Relaxed surfaces of Cu2MgSiTe4 (I-4)

Miller indices refer to the conventional cell with roughly a = 6.0 Å, c = 12.1 Å. A slab's termination, or an adsorbate's site, needn't be the most stable one. Unless it was free, the lattice is the bulk crystal's, which may come from another functional.

A (110) slab (12 Cu, 6 Mg, 6 Si and 24 Te atoms), relaxed in r2SCAN+rVV10:
48
Lattice="8.5264 0 0 0 12.0863 0 0 0 27.1097" pbc="T T F"
Te 2.161 1.514 6.973
Te 0.377 6.974 7.718
Si 4.229 1.014 8.307
Cu 2.258 11.685 8.656
Cu 2.542 2.899 9.109
Mg 1.997 8.837 9.178
Te 4.358 10.35 9.172
Te 8.374 10.9 9.209
Te 0.499 4.62 9.256
Te 4.394 4.66 9.349
Cu 7.698 8.448 9.345
Mg 6.736 4.096 10.716
Cu 4.027 12.061 11.084
Te 2.014 1.593 11.323
Te 6.48 7.348 11.311
Si 8.483 0.063 11.42
Te 6.324 1.406 11.376
Si 4.225 6.057 11.42
Cu 0.23 5.802 11.526
Te 2.167 7.534 11.649
Cu 6.298 2.997 13.379
Mg 6.272 9.093 13.435
Te 0.092 10.538 13.419
Te 4.088 10.781 13.485
Te 4.439 4.738 13.625
Mg 2.255 3.05 13.674
Te 8.434 4.494 13.691
Cu 2.229 9.041 13.731
Te 6.359 1.491 15.46
Cu 8.296 11.845 15.583
Si 4.302 0.014 15.69
Si 0.044 6.106 15.69
Te 2.203 7.45 15.734
Te 2.046 1.305 15.798
Te 6.513 7.636 15.787
Cu 4.499 6.017 16.026
Mg 1.79 10.139 16.394
Cu 0.829 2.405 17.765
Te 4.133 10.704 17.761
Mg 6.529 2.794 17.932
Te 4.168 4.306 17.938
Te 0.152 4.857 17.9
Te 8.028 10.663 17.854
Cu 5.985 8.942 18.001
Cu 6.269 5.642 18.454
Si 4.297 7.057 18.802
Te 8.149 0.931 19.392
Te 6.365 7.557 20.137

A (102) slab (10 Cu, 5 Mg, 5 Si and 20 Te atoms), relaxed in r2SCAN+rVV10 with the first 8 atoms held:
40
Lattice="6.0291 0 0 0 17.0728 0 0 0 23.0725" pbc="T T F"
Te 1.612 0.006 11.428
Cu 3.015 2.139 11.523
Cu 3.015 6.407 11.523
Te 1.402 8.446 11.525
Mg 3.015 10.675 11.523
Te 1.439 12.931 11.496
Si 3.015 14.944 11.523
Te 1.575 4.246 11.644
Te 1.242 12.613 6.812
Te 1.724 4.198 6.955
Te 1.319 0.178 7.186
Te 1.283 8.494 7.296
Si 2.691 2.093 7.849
Cu 2.504 6.389 7.87
Cu 2.475 10.702 7.896
Mg 2.327 14.72 7.945
Cu 0.32 12.723 9.167
Mg 0.136 4.359 9.264
Te 4.621 10.722 9.286
Te 4.454 6.489 9.414
Si 5.951 8.562 9.365
Cu 6.012 16.906 9.443
Te 4.551 2.013 9.465
Te 4.588 14.772 9.486
Te 4.465 2.102 13.605
Si 5.928 4.155 13.635
Te 4.659 6.382 13.571
Cu 0.068 8.517 13.744
Cu 6.019 12.877 13.65
Te 4.425 14.911 13.652
Te 4.589 10.663 13.801
Mg 0.273 17.036 13.939
Mg 2.027 6.514 14.344
Si 2.475 10.817 15.128
Cu 2.495 2.077 15.198
Cu 2.48 15.023 15.254
Te 1.229 4.248 15.729
Te 1.371 12.857 15.873
Te 1.438 8.746 15.953
Te 1.577 0.022 16.279

A (211) slab (8 Cu, 4 Mg, 4 Si and 16 Te atoms), relaxed in r2SCAN+rVV10 with the first 12 atoms held:
32
Lattice="7.3956 0 0 0.023 11.2869 0 0 0 24.5167" pbc="T T F"
Cu 6.178 5.646 10.45
Te 3.731 6.315 10.75
Cu 4.938 1.615 11.107
Te 2.514 2.431 11.572
Mg 3.721 8.872 11.765
Te 1.133 9.745 12.094
Si 2.481 4.841 12.423
Te 0.086 5.709 12.645
Cu 1.24 0.81 13.081
Te 6.189 1.479 13.382
Cu 0.023 8.066 13.739
Te 4.995 8.882 14.204
Te 2.567 4.199 7.346
Te 1.199 10.975 7.995
Si 4.216 2.502 8.134
Cu 3.519 0.425 8.5
Te 7.214 7.271 8.718
Cu 2.011 6.099 8.933
Mg 1.274 2.291 8.981
Te 6.139 3.306 9.529
Si 0.06 9.55 9.74
Te 5.094 10.491 10.063
Mg 6.43 3.981 14.555
Te 3.763 4.903 14.617
Si 4.858 0.082 15.078
Cu 3.258 7.339 15.094
Mg 0.419 10.237 15.335
Te 2.448 0.888 15.43
Cu 2.033 3.406 15.736
Te 1.083 7.528 16.185
Te 0.302 4.785 16.858
Te 6.123 0.167 17.167

A (001) slab (12 Cu, 6 Mg, 6 Si and 24 Te atoms), relaxed in r2SCAN+rVV10 with the first 28 atoms held:
48
Lattice="8.5264 0 0 0 8.5264 0 0 0 32.4495" pbc="T T F"
Te 6.421 0.122 11.626
Te 6.369 4.141 11.626
Te 2.158 4.386 11.626
Te 2.106 8.404 11.626
Mg 2.132 2.132 13.203
Cu 6.395 2.132 13.203
Cu 2.132 6.395 13.203
Mg 6.395 6.395 13.203
Te 4.386 2.106 14.78
Te 8.404 2.158 14.78
Te 0.122 6.369 14.78
Te 4.141 6.421 14.78
Cu 0 0 16.225
Si 4.263 0 16.225
Si 0 4.263 16.225
Cu 4.263 4.263 16.225
Te 2.158 0.122 17.669
Te 2.106 4.141 17.669
Te 6.421 4.386 17.669
Te 6.369 8.404 17.669
Cu 2.132 2.132 19.246
Mg 6.395 2.132 19.246
Mg 2.132 6.395 19.246
Cu 6.395 6.395 19.246
Te 0.122 2.106 20.823
Te 4.141 2.158 20.823
Te 4.386 6.369 20.823
Te 8.404 6.421 20.823
Cu 6.395 6.395 8.459
Te 0.292 1.929 8.58
Te 3.971 2.334 8.58
Te 0.246 6.367 8.627
Te 4.018 6.423 8.627
Mg 6.395 2.132 9.586
Cu 4.217 0.112 10.055
Cu 0.046 4.151 10.055
Si 4.165 4.364 10.098
Si 0.099 8.425 10.098
Cu 0.402 4.283 22.243
Cu 3.862 8.507 22.243
Si 4.122 4.275 22.288
Si 0.141 8.514 22.288
Te 6.255 0.002 23.5
Te 6.535 4.261 23.5
Te 2.342 4.283 23.93
Te 1.921 8.506 23.93
Cu 6.395 2.132 24.531
Mg 6.395 6.395 25.014

A (211) slab (12 Cu, 6 Mg, 6 Si and 24 Te atoms), relaxed in r2SCAN+rVV10 with the first 19 atoms held:
48
Lattice="7.3956 0 0 0.023 11.2869 0 0 0 29.78" pbc="T T F"
Te 1.133 9.745 12.094
Si 2.481 4.841 12.423
Te 0.086 5.709 12.645
Cu 1.24 0.81 13.081
Te 6.189 1.479 13.382
Cu 0.023 8.066 13.739
Te 4.995 8.882 14.204
Mg 6.178 4.036 14.397
Te 3.59 4.909 14.725
Si 4.938 0.005 15.055
Te 2.544 0.873 15.277
Cu 3.721 7.261 15.713
Te 1.274 7.93 16.014
Cu 2.481 3.231 16.371
Te 0.056 4.046 16.835
Mg 1.263 10.487 17.029
Te 6.048 0.073 17.357
Si 0.023 6.456 17.686
Te 5.024 7.324 17.909
Te 2.629 4.307 7.368
Te 1.235 11.034 7.98
Si 4.229 2.583 8.192
Cu 3.532 0.512 8.562
Te 7.296 7.354 8.657
Mg 1.257 2.366 8.894
Cu 2.073 6.173 9.01
Te 6.16 3.38 9.584
Si 0.122 9.612 9.748
Te 5.118 10.483 10.041
Cu 6.294 5.794 10.383
Te 3.796 6.317 10.84
Cu 4.897 1.609 11.048
Te 2.455 2.444 11.512
Mg 3.706 8.901 11.762
Cu 6.149 2.473 18.479
Te 3.651 3.176 18.602
Cu 5.506 9.552 19.128
Te 2.455 10.672 19.537
Mg 3.936 5.639 19.856
Te 1.268 6.621 19.889
Cu 0.693 9.081 20.327
Si 2.301 1.848 20.355
Mg 5.189 0.609 20.531
Te 7.292 2.588 20.797
Cu 6.945 5.105 21.014
Te 5.989 9.193 21.597
Te 5.204 6.435 22.17
Te 3.643 1.947 22.405

A (102) slab (16 Cu, 8 Mg, 8 Si and 32 Te atoms), relaxed in r2SCAN+rVV10 with the first 19 atoms held:
64
Lattice="6.0291 0 0 0 17.0728 0 0 0 29.4748" pbc="T T F"
Te 1.575 4.246 11.644
Te 4.454 2.265 13.63
Te 4.627 6.413 13.562
Mg 0 0.01 13.657
Si 0 4.278 13.657
Cu 0 8.546 13.657
Cu 0 12.815 13.657
Te 4.417 14.854 13.659
Te 4.59 10.653 13.778
Te 1.612 12.821 15.696
Cu 3.015 2.149 15.791
Te 1.402 4.188 15.793
Mg 3.015 6.417 15.791
Te 1.439 8.672 15.764
Si 3.015 10.685 15.791
Cu 3.015 14.954 15.791
Te 1.575 17.061 15.913
Te 4.627 2.155 17.83
Te 4.454 15.08 17.898
Te 1.277 12.618 6.774
Te 1.736 4.217 7.007
Te 1.329 0.173 7.181
Te 1.296 8.492 7.265
Si 2.679 2.096 7.877
Cu 2.542 6.415 7.892
Cu 2.501 10.694 7.865
Mg 2.347 14.716 7.934
Cu 0.361 12.718 9.126
Mg 0.098 4.383 9.289
Te 4.651 10.734 9.253
Si 6 8.577 9.365
Cu 0.008 16.919 9.438
Te 4.554 2.013 9.478
Te 4.462 6.53 9.467
Te 4.621 14.773 9.477
Te 1.647 17.04 11.433
Cu 3.007 2.128 11.535
Te 1.387 8.476 11.52
Mg 3.032 10.687 11.47
Te 1.426 12.942 11.469
Si 3.068 14.893 11.513
Cu 2.969 6.428 11.562
Si 0.021 0.042 17.931
Cu 6.028 4.281 17.926
Mg 0.029 12.866 17.905
Te 4.598 6.406 18.05
Cu 0.018 8.604 17.982
Te 4.421 10.645 17.96
Te 1.468 4.262 19.994
Si 2.951 6.297 20.045
Te 1.671 8.534 19.976
Te 1.437 17.053 20.044
Cu 3.033 15.011 20.064
Cu 3.079 10.67 20.184
Te 1.572 12.818 20.203
Mg 3.307 2.134 20.332
Mg 5.111 8.634 20.86
Si 5.483 12.983 21.527
Cu 5.521 0.105 21.644
Cu 5.539 4.218 21.603
Te 4.246 6.371 22.17
Te 4.399 15.026 22.289
Te 4.46 10.908 22.37
Te 4.606 2.164 22.679
